Relaxed structures from a DFT study of P on Si's site at the stacking fault on (110) in WSi2 (I4/mmm)

They can include metastable forms and reference structures, such as a clean host or a free molecule. Learned potentials proposed many of the starting structures, and made any amorphous part.

A guest at one site (PSi87W44), relaxed in r2SCAN:
132
Lattice="9.0289 0 0 4.4602 7.8503 0 -2.2572 0 24.9182" pbc="T T T"
Si 1.115 0.646 1.166
Si 5.629 0.646 1.166
W 3.373 1.961 1.169
W 7.888 1.961 1.169
Si 5.632 3.275 1.166
Si 10.146 3.275 1.166
Si 3.345 4.571 1.166
Si 7.859 4.571 1.166
W 5.603 5.886 1.169
W 10.118 5.886 1.169
Si 7.862 7.2 1.166
Si 12.376 7.2 1.166
Si 2.26 1.312 3.435
Si 6.775 1.312 3.435
Si 4.486 2.607 3.436
Si 9 2.607 3.436
W 2.231 3.922 3.441
W 6.745 3.922 3.442
Si 4.49 5.237 3.434
Si 9.005 5.237 3.435
Si 6.716 6.533 3.435
Si 11.23 6.532 3.435
W 4.461 7.847 3.441
W 8.976 7.847 3.441
Si 1.111 0.644 5.704
Si 5.626 0.643 5.701
W 3.372 1.961 5.718
W 7.888 1.959 5.717
Si 5.634 3.275 5.704
Si 10.149 3.275 5.704
Si 3.341 4.567 5.704
Si 7.855 4.567 5.703
W 5.602 5.885 5.717
W 10.118 5.883 5.718
Si 7.865 7.201 5.701
Si 12.379 7.2 5.702
Si 2.261 1.312 7.977
Si 6.774 1.311 7.974
Si 4.485 2.607 7.979
Si 8.998 2.61 7.977
W 2.229 3.92 7.995
W 6.742 3.919 7.986
Si 4.489 5.233 7.974
Si 9.002 5.232 7.974
Si 6.714 6.531 7.966
Si 11.229 6.534 7.975
W 4.458 7.848 7.992
W 8.977 7.847 7.982
Si 1.133 0.64 10.229
Si 5.659 0.643 10.231
Si 1.086 3.276 10.244
Si 5.603 3.276 10.241
Si 3.372 4.57 10.234
Si 7.878 4.572 10.242
W 5.607 5.884 10.237
W 10.105 5.89 10.242
Si 3.316 7.205 10.241
Si 7.834 7.185 10.201
W 3.374 1.944 10.263
W 7.886 1.965 10.252
P 3.389 0.655 12.464
Si 7.912 0.652 12.473
W 1.146 1.947 12.474
W 5.6 1.955 12.475
Si 3.345 3.311 12.471
Si 7.845 3.291 12.473
Si 5.629 4.574 12.472
Si 10.137 4.573 12.472
W 3.338 5.893 12.472
W 7.853 5.922 12.482
Si 5.553 7.195 12.472
Si 10.106 7.198 12.472
W 2.27 0.01 14.708
W 6.77 0.009 14.721
Si 0.007 1.315 14.735
Si 2.226 2.624 14.746
Si 6.742 2.618 14.736
W 4.49 3.928 14.727
W 9 3.926 14.713
Si 2.231 5.242 14.736
Si 6.746 5.245 14.737
Si 4.458 6.542 14.739
Si 8.977 6.537 14.743
Si 4.521 1.322 14.771
Si 3.366 0.648 17.014
Si -1.146 0.651 17.01
W 1.115 1.965 16.994
W 5.631 1.966 16.999
Si 3.377 3.283 17.013
Si 7.892 3.282 17.009
Si 1.084 4.575 17.011
Si 5.599 4.575 17.011
W 3.345 5.892 16.992
W 7.86 5.89 16.994
Si 5.607 7.207 17.01
Si 10.122 7.208 17.011
W 2.257 0.002 19.27
W 6.773 0.002 19.271
Si 0.003 1.317 19.279
Si 4.518 1.317 19.279
Si 2.229 2.612 19.279
Si 6.744 2.613 19.282
W 4.488 3.928 19.271
W 9.003 3.927 19.27
Si 2.233 5.243 19.279
Si 6.748 5.242 19.279
Si 4.458 6.538 19.278
Si 8.973 6.538 19.279
Si -1.143 0.649 21.548
Si 3.372 0.649 21.548
W 1.116 1.963 21.543
W 5.63 1.964 21.544
Si 3.374 3.278 21.548
Si 7.889 3.278 21.548
Si 1.087 4.574 21.547
Si 5.602 4.574 21.548
W 3.346 5.889 21.543
W 7.861 5.889 21.543
Si 5.604 7.203 21.548
Si 10.119 7.203 21.548
W 2.258 -0.001 23.815
W 6.773 0 23.815
Si 0.002 1.314 23.816
Si 4.517 1.314 23.817
Si 2.229 2.61 23.816
Si 6.744 2.61 23.816
W 4.488 3.925 23.815
W 9.003 3.925 23.815
Si 2.233 5.239 23.816
Si 6.747 5.239 23.816
Si 4.46 6.535 23.816
Si 8.974 6.535 23.816

A guest at one site (PSi87W44), relaxed in r2SCAN:
132
Lattice="9.0289 0 0 4.4602 7.8503 0 -2.2572 0 24.9182" pbc="T T T"
Si 1.113 0.647 1.165
Si 5.628 0.648 1.165
W 3.372 1.962 1.172
W 7.887 1.962 1.171
Si 5.631 3.277 1.165
Si 10.145 3.277 1.165
Si 3.344 4.573 1.165
Si 7.859 4.573 1.163
W 5.602 5.888 1.171
W 10.117 5.887 1.173
Si 7.861 7.201 1.165
Si 12.375 7.202 1.165
W 0 -0.001 3.446
W 4.512 0.001 3.446
Si 2.258 1.314 3.432
Si 6.774 1.315 3.433
Si 4.483 2.608 3.434
Si 8.999 2.61 3.435
W 2.23 3.922 3.445
W 6.745 3.925 3.441
Si 4.49 5.24 3.433
Si 9.003 5.239 3.435
Si 6.716 6.534 3.434
Si 11.229 6.535 3.434
Si 1.11 0.645 5.701
Si 5.631 0.639 5.698
W 3.384 1.97 5.742
W 7.885 1.964 5.719
Si 5.641 3.283 5.677
Si 10.15 3.277 5.705
Si 3.338 4.579 5.697
Si 7.854 4.57 5.707
W 5.603 5.885 5.719
W 10.113 5.884 5.72
Si 7.864 7.205 5.704
Si 12.377 7.203 5.704
W 4.513 0.026 7.982
Si 2.216 1.287 7.978
Si 6.789 1.295 7.979
P 4.457 2.599 7.977
Si 8.992 2.62 7.978
W 2.251 3.91 7.986
W 6.724 3.912 7.982
Si 8.994 5.233 7.977
Si 4.48 5.263 7.976
Si 6.72 6.527 7.977
Si 11.221 6.534 7.977
W 4.452 7.846 7.986
Si 1.142 0.644 10.247
W 3.386 1.971 10.199
W 7.884 1.966 10.236
Si 1.088 3.282 10.24
Si 3.371 4.577 10.25
Si 7.882 4.574 10.24
W 5.607 5.884 10.231
W 10.114 5.887 10.228
Si 3.318 7.206 10.242
Si 7.836 7.204 10.242
Si 5.66 0.642 10.251
Si 5.616 3.286 10.272
Si 7.915 0.647 12.475
Si 3.398 0.651 12.471
W 1.123 1.962 12.465
W 5.628 1.963 12.476
Si 3.353 3.273 12.47
Si 7.862 3.283 12.474
Si 5.629 4.576 12.481
Si 10.144 4.573 12.472
W 3.347 5.888 12.469
W 7.86 5.891 12.473
Si 5.581 7.203 12.475
Si 10.091 7.203 12.474
W 2.258 0.001 14.728
W 6.774 0.001 14.725
Si 0.004 1.314 14.737
Si 4.517 1.313 14.739
Si 2.229 2.614 14.737
Si 6.744 2.614 14.738
W 4.489 3.927 14.727
W 9.004 3.926 14.724
Si 2.234 5.238 14.736
Si 6.749 5.239 14.739
Si 4.459 6.539 14.738
Si 8.973 6.54 14.737
Si -1.146 0.647 17.008
Si 3.368 0.647 17.009
W 1.116 1.964 16.998
W 5.63 1.963 16.998
Si 3.377 3.28 17.009
Si 7.892 3.28 17.008
Si 1.084 4.572 17.008
Si 5.598 4.572 17.008
W 3.346 5.888 16.998
W 7.861 5.888 16.998
Si 5.608 7.205 17.008
Si 10.122 7.205 17.008
W 2.258 0 19.273
W 6.772 0.001 19.273
Si 0.003 1.316 19.276
Si 4.517 1.315 19.277
Si 2.228 2.611 19.277
Si 6.743 2.611 19.277
W 4.488 3.926 19.273
W 9.002 3.926 19.273
Si 2.233 5.241 19.277
Si 6.747 5.241 19.277
Si 4.458 6.536 19.277
Si 8.973 6.536 19.277
Si -1.143 0.648 21.546
Si 3.371 0.648 21.546
W 1.115 1.963 21.546
W 5.63 1.963 21.546
Si 3.374 3.277 21.546
Si 7.888 3.277 21.546
Si 1.087 4.574 21.546
Si 5.601 4.574 21.546
W 3.345 5.888 21.546
W 7.86 5.888 21.546
Si 5.604 7.202 21.546
Si 10.118 7.202 21.546
W 2.257 0 23.818
W 6.772 0 23.817
Si 0.002 1.314 23.815
Si 4.516 1.314 23.815
Si 2.229 2.611 23.814
Si 6.743 2.61 23.814
W 4.487 3.925 23.817
W 9.002 3.925 23.818
Si 2.232 5.239 23.815
Si 6.746 5.24 23.814
Si 4.459 6.536 23.814
Si 8.973 6.536 23.815

A guest at one site (PSi87W44), relaxed in r2SCAN:
132
Lattice="9.0289 0 0 4.4602 7.8503 0 -2.2572 0 24.9182" pbc="T T T"
Si 1.112 0.647 1.164
Si 5.629 0.649 1.164
W 3.373 1.962 1.17
W 7.888 1.959 1.174
Si 5.631 3.276 1.166
Si 10.146 3.277 1.163
Si 3.345 4.572 1.164
Si 7.859 4.573 1.164
W 5.601 5.889 1.174
W 10.118 5.887 1.174
Si 7.862 7.202 1.163
Si 12.375 7.201 1.162
W 4.514 0.002 3.444
Si 2.267 1.319 3.409
Si 6.776 1.314 3.435
Si 4.485 2.609 3.438
Si 8.998 2.618 3.428
W 2.232 3.922 3.444
W 6.742 3.923 3.448
Si 4.491 5.242 3.435
Si 9.004 5.239 3.435
Si 6.722 6.529 3.427
Si 11.23 6.535 3.432
W 0.014 0.007 3.47
P 1.083 0.629 5.705
Si 5.619 0.654 5.705
W 7.91 1.948 5.712
W 3.354 1.951 5.713
Si 5.627 3.273 5.705
Si 10.142 3.304 5.706
Si 3.345 4.561 5.705
Si 7.848 4.567 5.705
W 5.602 5.916 5.711
W 10.112 5.884 5.712
Si 7.883 7.185 5.706
Si 12.337 7.179 5.704
W 0.015 0.007 7.948
W 4.514 0.001 7.978
Si 2.266 1.315 8.003
Si 6.776 1.311 7.977
Si 4.485 2.612 7.974
Si 8.999 2.621 7.985
W 2.231 3.923 7.978
W 6.741 3.923 7.974
Si 4.49 5.239 7.977
Si 9.004 5.237 7.978
Si 6.724 6.533 7.984
Si 11.231 6.538 7.98
Si 1.136 0.646 10.244
Si 5.655 0.647 10.243
W 3.373 1.964 10.237
W 7.889 1.96 10.229
Si 1.092 3.279 10.246
Si 5.604 3.279 10.241
Si 3.37 4.572 10.243
Si 7.885 4.571 10.245
W 5.599 5.891 10.229
W 10.118 5.889 10.232
Si 3.322 7.204 10.249
Si 7.836 7.205 10.245
Si 3.397 0.647 12.475
Si 7.912 0.649 12.475
W 1.114 1.964 12.474
W 5.63 1.963 12.472
Si 3.346 3.281 12.474
Si 7.862 3.278 12.473
Si 5.627 4.572 12.473
Si 10.142 4.573 12.475
W 3.345 5.888 12.474
W 7.858 5.888 12.472
Si 5.577 7.205 12.474
Si 10.091 7.205 12.473
W 2.258 0.001 14.728
W 6.772 0.001 14.728
Si 0.002 1.313 14.738
Si 4.517 1.313 14.737
Si 2.228 2.614 14.737
Si 6.742 2.614 14.737
W 4.488 3.926 14.728
W 9.002 3.926 14.728
Si 2.232 5.238 14.738
Si 6.747 5.238 14.737
Si 4.458 6.539 14.737
Si 8.972 6.539 14.737
Si -1.147 0.647 17.008
Si 3.368 0.647 17.008
W 1.115 1.963 16.999
W 5.629 1.963 16.999
Si 3.377 3.28 17.008
Si 7.891 3.28 17.008
Si 1.083 4.572 17.008
Si 5.598 4.572 17.008
W 3.345 5.888 16.999
W 7.859 5.888 16.999
Si 5.607 7.205 17.008
Si 10.121 7.205 17.008
W 2.257 0 19.275
W 6.772 0 19.275
Si 0.002 1.315 19.276
Si 4.517 1.315 19.276
Si 2.228 2.611 19.277
Si 6.742 2.611 19.277
W 4.487 3.926 19.275
W 9.002 3.925 19.275
Si 2.233 5.241 19.276
Si 6.747 5.241 19.277
Si 4.458 6.536 19.277
Si 8.972 6.536 19.277
Si -1.143 0.648 21.545
Si 3.371 0.648 21.545
W 1.115 1.963 21.547
W 5.63 1.963 21.547
Si 3.374 3.277 21.545
Si 7.888 3.277 21.546
Si 1.087 4.574 21.545
Si 5.601 4.574 21.546
W 3.346 5.888 21.547
W 7.86 5.888 21.547
Si 5.604 7.202 21.546
Si 10.118 7.202 21.546
W 2.258 0 23.819
W 6.772 0 23.82
Si 0.002 1.315 23.814
Si 4.516 1.315 23.814
Si 2.23 2.611 23.812
Si 6.744 2.61 23.814
W 4.488 3.925 23.821
W 9.002 3.925 23.819
Si 2.232 5.239 23.814
Si 6.747 5.24 23.814
Si 4.459 6.536 23.814
Si 8.973 6.536 23.814

A guest at one site (PSi87W44), relaxed in r2SCAN:
132
Lattice="9.0289 0 0 4.4602 7.8503 0 -2.2572 0 24.9182" pbc="T T T"
P 1.087 0.633 1.167
Si 5.621 0.656 1.166
W 7.911 1.947 1.168
W 3.354 1.952 1.168
Si 5.623 3.273 1.167
Si 10.138 3.302 1.167
Si 3.347 4.564 1.166
Si 7.85 4.569 1.166
W 5.601 5.917 1.168
W 10.11 5.884 1.168
Si 7.879 7.183 1.167
Si 12.334 7.178 1.166
W 0.014 0.008 3.407
W 4.513 0.002 3.433
Si 6.776 1.315 3.437
Si 4.484 2.61 3.434
Si 8.997 2.619 3.446
W 2.231 3.923 3.433
W 6.741 3.923 3.429
Si 4.49 5.242 3.437
Si 9.004 5.24 3.438
Si 6.722 6.529 3.446
Si 11.229 6.535 3.44
Si 2.267 1.319 3.463
Si 1.109 0.645 5.708
Si 5.625 0.647 5.707
W 3.373 1.963 5.71
W 7.888 1.96 5.706
Si 5.634 3.278 5.706
Si 10.149 3.279 5.709
Si 3.342 4.571 5.707
Si 7.855 4.571 5.708
W 5.601 5.89 5.706
W 10.118 5.888 5.706
Si 7.865 7.204 5.709
Si 12.378 7.204 5.71
W 0 0 7.978
W 4.515 0 7.979
Si 2.26 1.312 7.978
Si 6.774 1.312 7.979
Si 4.486 2.613 7.98
Si 9 2.613 7.978
W 2.231 3.925 7.979
W 6.745 3.925 7.977
Si 4.49 5.237 7.979
Si 9.005 5.237 7.979
Si 6.716 6.538 7.978
Si 11.23 6.538 7.978
Si 1.141 0.646 10.243
Si 5.655 0.646 10.243
W 3.374 1.963 10.235
W 7.888 1.963 10.235
Si 1.091 3.278 10.242
Si 5.606 3.278 10.243
Si 3.371 4.571 10.243
Si 7.885 4.571 10.243
W 5.604 5.888 10.235
W 10.118 5.888 10.235
Si 3.321 7.203 10.242
Si 7.836 7.203 10.242
Si 3.398 0.647 12.472
Si 7.912 0.647 12.472
W 1.115 1.962 12.475
W 5.63 1.962 12.475
Si 3.347 3.279 12.472
Si 7.862 3.279 12.471
Si 5.628 4.572 12.472
Si 10.142 4.572 12.472
W 3.345 5.888 12.475
W 7.859 5.887 12.475
Si 5.578 7.204 12.472
Si 10.092 7.204 12.471
W 2.258 0 14.73
W 6.772 0 14.73
Si 0.003 1.313 14.736
Si 4.517 1.313 14.736
Si 2.228 2.613 14.736
Si 6.743 2.613 14.736
W 4.488 3.925 14.73
W 9.003 3.926 14.73
Si 2.233 5.238 14.736
Si 6.747 5.238 14.736
Si 4.458 6.538 14.736
Si 8.973 6.538 14.736
Si -1.146 0.647 17.006
Si 3.368 0.647 17.006
W 1.115 1.963 17.002
W 5.63 1.963 17.002
Si 3.377 3.279 17.006
Si 7.892 3.279 17.006
Si 1.084 4.572 17.006
Si 5.598 4.572 17.007
W 3.346 5.888 17.002
W 7.86 5.888 17.002
Si 5.607 7.204 17.006
Si 10.122 7.204 17.007
W 2.258 0 19.278
W 6.772 0 19.279
Si 0.003 1.316 19.275
Si 4.517 1.316 19.275
Si 2.229 2.611 19.273
Si 6.743 2.611 19.275
W 4.488 3.926 19.279
W 9.002 3.926 19.278
Si 2.233 5.24 19.275
Si 6.747 5.241 19.275
Si 4.458 6.536 19.275
Si 8.972 6.536 19.275
Si -1.146 0.647 21.544
Si 3.371 0.65 21.544
W 1.115 1.963 21.548
Si 3.373 3.277 21.546
Si 7.889 3.278 21.543
Si 1.087 4.573 21.544
Si 5.601 4.574 21.544
Si 5.604 7.203 21.543
Si 10.117 7.202 21.542
W 5.63 1.961 21.552
W 3.343 5.89 21.552
W 7.86 5.888 21.552
W 2.256 0.003 23.821
W 6.785 0.008 23.848
Si 0.009 1.319 23.789
Si 4.518 1.314 23.815
Si 2.227 2.611 23.818
Si 6.74 2.62 23.806
W 4.484 3.924 23.825
W 9.003 3.923 23.821
Si 2.232 5.242 23.815
Si 6.745 5.24 23.814
Si 4.465 6.53 23.806
Si 8.973 6.536 23.811

A guest at one site (PSi87W44), relaxed in r2SCAN:
132
Lattice="9.0289 0 0 4.4602 7.8503 0 -2.2572 0 24.9182" pbc="T T T"
W 3.386 1.97 1.136
Si 1.113 0.648 1.17
Si 5.635 0.642 1.176
W 7.885 1.965 1.162
Si 5.638 3.281 1.193
Si 10.147 3.277 1.168
Si 3.341 4.582 1.176
Si 7.857 4.573 1.164
W 5.603 5.885 1.162
W 10.113 5.886 1.158
Si 7.862 7.204 1.168
Si 12.375 7.202 1.168
W 0.001 0.001 3.432
W 4.513 0.002 3.432
Si 2.259 1.315 3.44
Si 6.775 1.316 3.44
Si 4.483 2.609 3.439
Si 9 2.611 3.438
W 2.231 3.923 3.432
W 6.745 3.926 3.436
Si 4.49 5.241 3.44
Si 9.004 5.24 3.437
Si 6.716 6.535 3.438
Si 11.23 6.536 3.439
Si 1.111 0.646 5.707
Si 5.626 0.647 5.707
W 3.373 1.963 5.708
W 7.888 1.963 5.709
Si 5.635 3.279 5.707
Si 10.148 3.279 5.708
Si 3.341 4.572 5.707
Si 7.856 4.572 5.709
W 5.603 5.889 5.709
W 10.118 5.888 5.708
Si 7.864 7.204 5.708
Si 12.379 7.204 5.707
W 0 0 7.981
W 4.515 0 7.981
Si 2.26 1.312 7.977
Si 6.775 1.312 7.978
Si 4.486 2.613 7.978
Si 9 2.613 7.978
W 2.23 3.925 7.981
W 6.745 3.925 7.981
Si 4.49 5.237 7.978
Si 9.005 5.238 7.978
Si 6.716 6.538 7.978
Si 11.23 6.538 7.977
Si 1.141 0.647 10.242
Si 5.655 0.647 10.242
W 3.373 1.963 10.236
W 7.888 1.963 10.237
Si 1.091 3.278 10.242
Si 5.605 3.278 10.242
Si 3.371 4.572 10.242
Si 7.885 4.572 10.242
W 5.604 5.888 10.237
W 10.118 5.888 10.236
Si 3.321 7.204 10.241
Si 7.835 7.204 10.242
Si 3.398 0.647 12.471
Si 7.912 0.647 12.471
W 1.115 1.963 12.476
W 5.629 1.963 12.476
Si 3.347 3.279 12.47
Si 7.862 3.279 12.471
Si 5.628 4.572 12.471
Si 10.142 4.572 12.471
W 3.345 5.888 12.476
W 7.86 5.888 12.476
Si 5.577 7.204 12.471
Si 10.092 7.204 12.471
W 2.258 0 14.732
W 6.772 0 14.732
Si 0.003 1.313 14.736
Si 4.517 1.313 14.735
Si 2.228 2.613 14.735
Si 6.743 2.613 14.735
W 4.488 3.926 14.732
W 9.003 3.926 14.732
Si 2.233 5.238 14.735
Si 6.747 5.238 14.735
Si 4.458 6.538 14.735
Si 8.973 6.538 14.736
Si -1.147 0.646 17.006
Si 3.368 0.647 17.006
W 1.115 1.962 17.005
W 5.63 1.962 17.003
Si 3.377 3.279 17.006
Si 7.891 3.279 17.005
Si 1.084 4.572 17.006
Si 5.599 4.572 17.004
W 3.345 5.888 17.003
W 7.86 5.888 17.005
Si 5.607 7.204 17.005
Si 10.122 7.204 17.005
W 2.255 0.002 19.281
W 6.772 0 19.281
Si 0.002 1.315 19.272
Si 4.517 1.316 19.273
Si 2.226 2.609 19.274
Si 6.742 2.611 19.275
W 4.488 3.925 19.277
W 9.002 3.923 19.281
Si 2.233 5.241 19.273
Si 6.746 5.24 19.276
Si 4.459 6.535 19.275
Si 8.972 6.535 19.274
Si -1.144 0.648 21.542
Si 3.377 0.642 21.537
Si 3.381 3.282 21.52
Si 7.89 3.277 21.546
Si 1.084 4.583 21.537
Si 5.6 4.573 21.549
Si 5.604 7.204 21.546
Si 10.118 7.202 21.545
W 1.128 1.971 21.577
W 5.628 1.965 21.551
W 3.346 5.886 21.551
W 7.856 5.886 21.555
W 2.256 0.029 23.816
Si -0.04 1.29 23.816
Si 4.534 1.296 23.816
P 2.202 2.595 23.815
Si 6.736 2.618 23.815
W 4.469 3.914 23.816
W 9.026 3.909 23.816
Si 6.738 5.235 23.816
Si 2.224 5.265 23.816
Si 4.462 6.526 23.815
Si 8.965 6.532 23.815
W 11.225 7.847 23.816
